Relaxed surfaces of Ga2ZnCu5 (Pmm2)

Miller indices refer to the conventional cell with roughly a = 4.2 Å, b = 5.3 Å, c = 4.5 Å. A slab's termination, or an adsorbate's site, needn't be the most stable one. Unless it was free, the lattice is the bulk crystal's, which may come from another functional.

A (001) slab (10 Cu, 4 Ga and 2 Zn atoms), relaxed in RPBE with the first 8 atoms held:
16
Lattice="4.297 0 0 0 5.4391 0 0 0 21.7885" pbc="T T F"
Zn 0 2.72 5.848
Ga 0 0 5.858
Cu 2.149 1.335 6.476
Cu 2.149 4.104 6.476
Cu 0 1.346 8.122
Cu 0 4.093 8.122
Ga 2.149 2.72 8.779
Cu 2.149 0 8.852
Ga 0 0 10.485
Zn 0 2.72 10.554
Cu 2.149 1.35 11.11
Cu 2.149 4.089 11.11
Cu 0 1.361 12.835
Cu 0 4.078 12.835
Cu 2.149 0 13.302
Ga 2.149 2.72 13.399

A (001) slab with H added as an adsorbate (20 Cu, 8 Ga, 1 H and 4 Zn atoms), relaxed in RPBE with the first 16 atoms held:
33
Lattice="4.297 5.4391 0 -4.297 5.4391 0 0 0 21.7885" pbc="T T F"
Zn 0 2.72 5.848
Zn 0 8.159 5.848
Ga 0 0 5.858
Ga 0 5.439 5.858
Cu -2.149 4.104 6.476
Cu 2.149 4.104 6.476
Cu -2.149 6.774 6.476
Cu 2.149 6.774 6.476
Cu 0 1.346 8.122
Cu 0 4.093 8.122
Cu 0 6.785 8.122
Cu 0 9.532 8.122
Ga -2.149 2.72 8.779
Ga 2.149 2.72 8.779
Cu -2.149 5.439 8.852
Cu 2.149 5.439 8.852
Ga 0.001 0 10.452
Ga -0.002 5.439 10.489
Zn 0.001 2.712 10.595
Zn 0.001 8.166 10.595
Cu -2.156 4.094 11.081
Cu 2.152 4.094 11.085
Cu -2.156 6.785 11.081
Cu 2.152 6.784 11.085
Cu -0.052 1.372 12.88
Cu -0.076 4.08 12.851
Cu -0.076 6.798 12.851
Cu -0.052 9.506 12.88
Cu -2.22 5.439 13.312
Cu 2.062 5.439 13.267
Ga 2.093 2.744 13.355
Ga 2.093 8.134 13.355
H -3.911 5.439 13.85

A (001) slab with H added as an adsorbate (20 Cu, 8 Ga, 1 H and 4 Zn atoms), relaxed in RPBE with the first 16 atoms held:
33
Lattice="4.297 5.4391 0 -4.297 5.4391 0 0 0 21.7885" pbc="T T F"
Zn 0 2.72 5.848
Zn 0 8.159 5.848
Ga 0 0 5.858
Ga 0 5.439 5.858
Cu -2.149 4.104 6.476
Cu 2.149 4.104 6.476
Cu -2.149 6.774 6.476
Cu 2.149 6.774 6.476
Cu 0 1.346 8.122
Cu 0 4.093 8.122
Cu 0 6.785 8.122
Cu 0 9.532 8.122
Ga -2.149 2.72 8.779
Ga 2.149 2.72 8.779
Cu -2.149 5.439 8.852
Cu 2.149 5.439 8.852
Ga 0 0 10.447
Ga 0 5.439 10.483
Zn 0 2.717 10.587
Zn 0 8.161 10.587
Cu -2.153 4.096 11.089
Cu 2.153 4.096 11.089
Cu -2.153 6.783 11.089
Cu 2.153 6.783 11.089
Cu 0 1.407 12.856
Cu 0 4.101 12.855
Cu 0 6.778 12.855
Cu 0 9.471 12.856
Cu -2.189 5.439 13.3
Cu 2.189 5.439 13.3
Ga -2.149 2.72 13.358
Ga 2.149 2.72 13.358
H 0 0 13.821

A (001) slab with H added as an adsorbate (20 Cu, 8 Ga, 1 H and 4 Zn atoms), relaxed in RPBE with the first 16 atoms held:
33
Lattice="4.297 5.4391 0 -4.297 5.4391 0 0 0 21.7885" pbc="T T F"
Ga -2.149 2.72 5.87
Ga 2.149 2.72 5.87
Cu -2.149 5.439 5.942
Cu 2.149 5.439 5.942
Cu 0 1.365 6.478
Cu 0 4.074 6.478
Cu 0 6.804 6.478
Cu 0 9.513 6.478
Cu -2.149 4.108 8.123
Cu 2.149 4.108 8.123
Cu -2.149 6.77 8.123
Cu 2.149 6.77 8.123
Zn 0 2.72 8.804
Zn 0 8.159 8.804
Ga 0 0 8.852
Ga 0 5.439 8.852
Cu 2.137 5.443 10.526
Cu -2.159 5.452 10.524
Ga 2.142 8.164 10.529
Ga 2.136 2.725 10.569
Cu -0.026 1.363 11.098
Cu -0.027 4.084 11.098
Cu -0.002 6.806 11.096
Cu -0.001 9.522 11.096
Cu -2.206 4.116 12.858
Cu 2.073 4.154 12.866
Cu -2.223 6.758 12.863
Cu 2.091 6.803 12.859
Zn 0 2.734 13.401
Ga 4.235 5.438 13.37
Ga -0.061 5.469 13.37
Zn -0.145 8.174 13.376
H -1.962 2.736 13.851

A (001) slab with CH3 added as an adsorbate (1 C, 20 Cu, 8 Ga, 3 H and 4 Zn atoms), relaxed in RPBE with the first 16 atoms held:
36
Lattice="4.297 5.4391 0 -4.297 5.4391 0 0 0 21.7885" pbc="T T F"
Ga -2.149 2.72 5.87
Ga 2.149 2.72 5.87
Cu -2.149 5.439 5.942
Cu 2.149 5.439 5.942
Cu 0 1.365 6.478
Cu 0 4.074 6.478
Cu 0 6.804 6.478
Cu 0 9.513 6.478
Cu -2.149 4.108 8.123
Cu 2.149 4.108 8.123
Cu -2.149 6.77 8.123
Cu 2.149 6.77 8.123
Zn 0 2.72 8.804
Zn 0 8.159 8.804
Ga 0 0 8.852
Ga 0 5.439 8.852
Cu -2.151 5.439 10.447
Cu 2.15 5.439 10.449
Ga -2.148 2.719 10.549
Ga 2.149 2.72 10.549
Cu 0 4.091 11.069
Cu 0 6.787 11.069
Cu 0.001 1.304 11.219
Cu 0.001 9.575 11.219
Cu -2.162 4.123 12.776
Cu 2.163 4.121 12.776
Cu -2.162 6.756 12.776
Cu 2.163 6.757 12.776
Zn -0.003 2.753 13.356
Ga 0.003 5.439 13.363
Zn -0.003 8.125 13.356
Ga -4.295 5.439 13.777
C -4.288 5.439 15.816
H 0.526 0.895 16.185
H 3.267 5.439 16.17
H 0.526 9.984 16.185

A (001) slab with CH3 added as an adsorbate (1 C, 20 Cu, 8 Ga, 3 H and 4 Zn atoms), relaxed in RPBE with the first 16 atoms held:
36
Lattice="4.297 5.4391 0 -4.297 5.4391 0 0 0 21.7885" pbc="T T F"
Zn 0 2.72 5.848
Zn 0 8.159 5.848
Ga 0 0 5.858
Ga 0 5.439 5.858
Cu -2.149 4.104 6.476
Cu 2.149 4.104 6.476
Cu -2.149 6.774 6.476
Cu 2.149 6.774 6.476
Cu 0 1.346 8.122
Cu 0 4.093 8.122
Cu 0 6.785 8.122
Cu 0 9.532 8.122
Ga -2.149 2.72 8.779
Ga 2.149 2.72 8.779
Cu -2.149 5.439 8.852
Cu 2.149 5.439 8.852
Ga 0 0 10.472
Zn 0.007 2.719 10.506
Ga 0 5.439 10.472
Zn -0.007 8.158 10.506
Cu -2.149 4.073 11.06
Cu 2.149 6.805 11.061
Cu 2.149 4.047 11.219
Cu -2.149 6.831 11.217
Cu 0.017 1.373 12.779
Cu 0.018 4.064 12.778
Cu -0.017 6.812 12.779
Cu -0.018 9.504 12.778
Cu -2.149 5.373 13.257
Cu 2.149 5.503 13.26
Ga 2.149 8.157 13.368
Ga -2.149 8.156 13.735
C 2.149 2.722 15.77
H 1.25 3.241 16.127
H -2.149 7.128 16.139
H -1.25 8.68 16.127

A (001) slab (20 Cu, 8 Ga and 4 Zn atoms), relaxed in RPBE with the first 16 atoms held:
32
Lattice="4.297 5.4391 0 -4.297 5.4391 0 0 0 21.7885" pbc="T T F"
Ga -2.149 2.72 5.87
Ga 2.149 2.72 5.87
Cu -2.149 5.439 5.942
Cu 2.149 5.439 5.942
Cu 0 1.365 6.478
Cu 0 4.074 6.478
Cu 0 6.804 6.478
Cu 0 9.513 6.478
Cu -2.149 4.108 8.123
Cu 2.149 4.108 8.123
Cu -2.149 6.77 8.123
Cu 2.149 6.77 8.123
Zn 0 2.72 8.804
Zn 0 8.159 8.804
Ga 0 0 8.852
Ga 0 5.439 8.852
Cu -2.148 5.439 10.5
Cu 2.148 5.439 10.5
Ga -2.148 2.72 10.576
Ga 2.149 2.72 10.576
Cu 0 1.349 11.104
Cu 0 4.089 11.103
Cu 0 6.789 11.103
Cu 0 9.53 11.104
Cu -2.15 4.101 12.836
Cu 2.15 4.101 12.837
Cu -2.15 6.778 12.836
Cu 2.15 6.778 12.837
Ga 0 0 13.401
Zn 0 2.721 13.414
Ga 0 5.439 13.397
Zn 0 8.157 13.414
